Relaxed surfaces of BeZn2Te3 (Cc)

Miller indices refer to the conventional cell with roughly a = 7.3 Å, b = 12.6 Å, c = 7.2 Å, beta = 109.3°. A slab's termination, or an adsorbate's site, needn't be the most stable one. Unless it was free, the lattice is the bulk crystal's, which may come from another functional.

A (010) slab with CO added as an adsorbate (4 Be, 1 C, 1 O, 12 Te and 8 Zn atoms), relaxed in r2SCAN+rVV10 with the first 12 atoms held:
26
Lattice="7.2467 0 0 -2.3901 6.8513 0 0 0 24.9853" pbc="T T F"
Te 2.313 0.77 5.734
Te 4.901 4.379 5.779
Zn 2.703 3.213 6.49
Be -2.125 6.648 6.47
Zn 3.51 0.062 7.96
Te 6.014 0.86 7.975
Zn 5.943 3.496 8.023
Te 1.188 4.306 8.274
Zn 7.164 0.036 10.212
Te 2.358 1.019 10.157
Be 2.335 3.472 10.28
Te 4.693 4.246 10.254
Be 5.956 3.476 12.213
Te 1.068 4.247 12.228
Zn 3.551 0.031 12.267
Te 5.982 1.023 12.326
Te 4.817 4.311 14.227
Zn 7.137 0.077 14.515
Te 2.4 0.864 14.484
Zn 2.315 3.503 14.454
Zn -0.916 3.222 16.022
Be 1.32 6.786 16.307
Te 1.295 4.363 16.71
Te 5.974 0.774 16.755
C 2.866 0.514 17.711
O 2.344 0.873 18.646

A (010) slab with CO added as an adsorbate (4 Be, 1 C, 1 O, 12 Te and 8 Zn atoms), relaxed in r2SCAN+rVV10 with the first 12 atoms held:
26
Lattice="7.2467 0 0 -2.3901 6.8513 0 0 0 24.9853" pbc="T T F"
Te 2.313 0.77 5.734
Te 4.901 4.379 5.779
Zn 2.703 3.213 6.49
Be -2.125 6.648 6.47
Zn 3.51 0.062 7.96
Te 6.014 0.86 7.975
Zn 5.943 3.496 8.023
Te 1.188 4.306 8.274
Zn 7.164 0.036 10.212
Te 2.358 1.019 10.157
Be 2.335 3.472 10.28
Te 4.693 4.246 10.254
Be 5.962 3.47 12.206
Te 1.067 4.248 12.227
Zn 3.538 0.039 12.278
Te 5.978 1.02 12.324
Te 4.818 4.301 14.201
Zn 2.32 3.498 14.444
Zn 7.132 0.061 14.504
Te 2.39 0.861 14.521
Be 1.501 6.651 16.029
Zn -1.106 3.348 16.216
Te 5.945 0.773 16.733
Te 1.274 4.374 16.687
C 5.126 4.085 17.948
O 4.805 4.317 19.001

A (010) slab (4 Be, 12 Te and 8 Zn atoms), relaxed in r2SCAN+rVV10 with the first 12 atoms held:
24
Lattice="7.2467 0 0 -2.3901 6.8513 0 0 0 24.9853" pbc="T T F"
Te 2.313 0.77 5.734
Te 4.901 4.379 5.779
Zn 2.703 3.213 6.49
Be -2.125 6.648 6.47
Zn 3.51 0.062 7.96
Te 6.014 0.86 7.975
Zn 5.943 3.496 8.023
Te 1.188 4.306 8.274
Zn 7.164 0.036 10.212
Te 2.358 1.019 10.157
Be 2.335 3.472 10.28
Te 4.693 4.246 10.254
Be 5.957 3.473 12.208
Te 1.069 4.247 12.231
Zn 3.54 0.038 12.275
Te 5.981 1.019 12.328
Te 4.811 4.307 14.212
Zn 7.134 0.063 14.522
Te 2.391 0.86 14.511
Zn 2.319 3.495 14.46
Zn -0.926 3.218 16.003
Be 1.499 6.652 16.017
Te 5.938 0.771 16.75
Te 1.277 4.381 16.703
